Relaxed surfaces of Ru2TaAl (Fm-3m)

Miller indices refer to the conventional cell with roughly a = 6.1 Å. A slab's termination, or an adsorbate's site, needn't be the most stable one. Unless it was free, the lattice is the bulk crystal's, which may come from another functional.

A (110) slab (7 Al, 14 Ru and 7 Ta atoms), relaxed in r2SCAN:
28
Lattice="4.3463 0 0 0 6.1465 0 0 0 27.9388" pbc="T T F"
Al 0 0 7.344
Ta 0 3.073 7.505
Ru 2.173 1.504 7.552
Ru 2.173 4.643 7.552
Ta 2.173 0 9.595
Ru 0 1.547 9.623
Al 2.173 3.073 9.611
Ru 0 4.6 9.623
Al 0 0 11.804
Ru 2.173 1.538 11.803
Ta 0 3.073 11.792
Ru 2.173 4.609 11.803
Ta 2.173 0 13.969
Ru 0 1.537 13.969
Al 2.173 3.073 13.969
Ru 0 4.61 13.969
Al 0 0 16.135
Ru 2.173 1.538 16.136
Ta 0 3.073 16.147
Ru 2.173 4.609 16.136
Ta 2.173 0 18.344
Ru 0 1.547 18.316
Al 2.173 3.073 18.328
Ru 0 4.6 18.316
Ru 2.173 1.504 20.387
Ta 0 3.073 20.434
Ru 2.173 4.643 20.387
Al 0 0 20.595

A (331) slab (16 Al, 32 Ru and 16 Ta atoms), relaxed in r2SCAN:
64
Lattice="4.3463 0 0 0 18.9449 0 0 0 26.1809" pbc="T T F"
Al 0 18.891 7.594
Ru 0 7.869 7.929
Ru 2.173 17.452 7.954
Ta 0 15.918 8.247
Ta 2.173 6.448 8.323
Ru 0 4.924 8.649
Ru 2.173 14.419 8.618
Al 2.173 3.417 8.772
Al 0 12.92 8.754
Ru 0 2.022 9.248
Ru 2.173 11.477 9.261
Ta 2.173 0.558 9.46
Ta 0 9.959 9.524
Ru 2.173 8.467 9.919
Ru 0 17.916 9.955
Al 0 6.968 10.298
Al 2.173 16.454 10.282
Ru 0 14.95 10.624
Ru 2.173 5.48 10.657
Ta 2.173 13.436 10.937
Ta 0 3.962 10.991
Ru 0 11.952 11.33
Ru 2.173 2.516 11.356
Al 0 0.999 11.666
Al 2.173 10.484 11.656
Ru 0 8.985 12.01
Ru 2.173 18.459 12.009
Ta 2.173 7.485 12.391
Ta 0 16.964 12.398
Ru 0 5.997 12.749
Ru 2.173 15.451 12.72
Al 2.173 4.484 13.115
Al 0 13.962 13.066
Ru 2.173 12.449 13.432
Ru 0 2.996 13.46
Ta 2.173 1.482 13.783
Ta 0 10.961 13.79
Ru 2.173 9.461 14.171
Ru 0 18.932 14.172
Al 0 7.962 14.525
Al 2.173 17.447 14.514
Ru 0 15.93 14.825
Ru 2.173 6.495 14.851
Ta 0 5.01 15.244
Ta 2.173 14.484 15.19
Ru 0 12.966 15.523
Ru 2.173 3.497 15.557
Al 0 1.992 15.899
Al 2.173 11.478 15.883
Ru 2.173 0.53 16.226
Ru 0 9.979 16.262
Ta 2.173 8.487 16.657
Ta 0 17.888 16.721
Ru 0 6.969 16.92
Ru 2.173 16.425 16.933
Al 2.173 5.527 17.427
Al 0 15.029 17.409
Ru 2.173 13.523 17.532
Ru 0 4.028 17.563
Ta 2.173 2.528 17.933
Ta 0 11.998 17.858
Ru 0 0.994 18.227
Ru 2.173 10.577 18.252
Al 2.173 18.5 18.587

A (111) slab (4 Al, 8 Ru and 4 Ta atoms), relaxed in r2SCAN with the first 6 atoms held:
16
Lattice="4.3463 0 0 -2.1731 3.764 0 0 0 28.2076" pbc="T T F"
Ru 2.173 1.255 11.886
Ta 0 0 12.773
Ru 0 2.509 13.66
Al 2.173 1.255 14.547
Ru 0 0 15.435
Ta 0 2.509 16.322
Al 0 0 7.631
Ru 0 2.509 8.434
Ta 2.173 1.255 9.149
Ru 0 0 10.183
Al 0 2.509 10.996
Ru 2.173 1.255 17.211
Al 0 0 18.094
Ru 0 2.509 18.972
Ta 2.173 1.255 19.816
Ru 0 0 20.62

A (100) slab (10 Al, 20 Ru and 10 Ta atoms), relaxed in r2SCAN:
40
Lattice="6.1465 0 0 0 6.1465 0 0 0 30.2663" pbc="T T F"
Ru 1.537 1.537 7.691
Ru 1.537 4.61 7.691
Ta 3.015 0 8.98
Al 6.119 0 8.96
Ta 0.059 3.073 8.98
Al 3.101 3.073 8.96
Ru 1.537 1.537 10.53
Ru 4.61 1.537 10.491
Ru 1.537 4.61 10.53
Ru 4.61 4.61 10.491
Ta 6.142 0 12.048
Ta 3.078 3.073 12.048
Al 3.099 0 12.069
Al 6.121 3.073 12.069
Ru 1.537 1.537 13.592
Ru 4.61 1.537 13.598
Ru 1.537 4.61 13.592
Ru 4.61 4.61 13.598
Al 0.001 0 15.133
Ta 3.067 0 15.133
Ta 0.006 3.073 15.133
Al 3.072 3.073 15.133
Ru 1.537 1.537 16.674
Ru 4.61 1.537 16.668
Ru 1.537 4.61 16.674
Ru 4.61 4.61 16.668
Al 3.099 0 18.198
Ta 6.142 0 18.218
Ta 3.078 3.073 18.218
Al 6.121 3.073 18.198
Ru 1.537 1.537 19.737
Ru 1.537 4.61 19.737
Ru 4.61 1.537 19.776
Ru 4.61 4.61 19.776
Ta 3.015 0 21.287
Al 6.119 0 21.306
Ta 0.059 3.073 21.287
Al 3.101 3.073 21.306
Ru 1.537 1.537 22.575
Ru 1.537 4.61 22.575
